Relaxed surfaces of NaBiO2 (C2/c)

Miller indices refer to the conventional cell with roughly a = 7.4 Å, b = 7.3 Å, c = 5.9 Å, beta = 127.7°. A slab's termination, or an adsorbate's site, needn't be the most stable one. Unless it was free, the lattice is the bulk crystal's, which may come from another functional.

A (010) slab (6 Bi, 6 Na and 12 O atoms), relaxed in r2SCAN:
24
Lattice="5.8836 0 0 -1.3755 5.8406 0 0 0 23.889" pbc="T T F"
Bi 3.725 2.92 7.377
Na 1.471 0 7.621
O -0.248 1.646 7.813
O 1.814 4.194 7.813
O 2.746 1.677 8.739
O 4.704 4.163 8.739
Na 4.413 0 9.124
Bi 0.783 2.92 9.115
Na 3.725 2.92 11.033
Bi 1.471 0 11.093
O 5.38 1.24 11.42
O 2.07 4.6 11.42
O 2.438 1.24 12.469
O -0.872 4.6 12.469
Bi 4.413 0 12.796
Na 0.783 2.92 12.856
Na 1.471 0 14.765
Bi 3.725 2.92 14.774
O -0.196 1.677 15.15
O 1.762 4.163 15.15
O 2.694 1.646 16.076
O 4.756 4.194 16.076
Na 4.413 0 16.268
Bi 0.783 2.92 16.512
